Relaxed surfaces of Ba2Ti4O7N (I4/mmm)

Miller indices refer to the conventional cell with roughly a = 4.1 Å, c = 21.4 Å. A slab's termination, or an adsorbate's site, needn't be the most stable one. Unless it was free, the lattice is the bulk crystal's, which may come from another functional.

A (001) slab (2 Ba, 1 N, 7 O and 4 Ti atoms), relaxed in r2SCAN:
14
Lattice="4.0814 0 0 0 4.0814 0 0 0 23.8906" pbc="T T F"
O 0 0 7.923
Ba 2.041 2.041 8.054
Ti 0 0 9.823
O 2.041 0 9.884
O 0 2.041 9.884
N 0 0 11.945
Ti 2.041 0 11.945
Ti 0 2.041 11.945
O 2.041 2.041 11.945
O 2.041 0 14.006
O 0 2.041 14.006
Ti 0 0 14.068
Ba 2.041 2.041 15.836
O 0 0 15.967
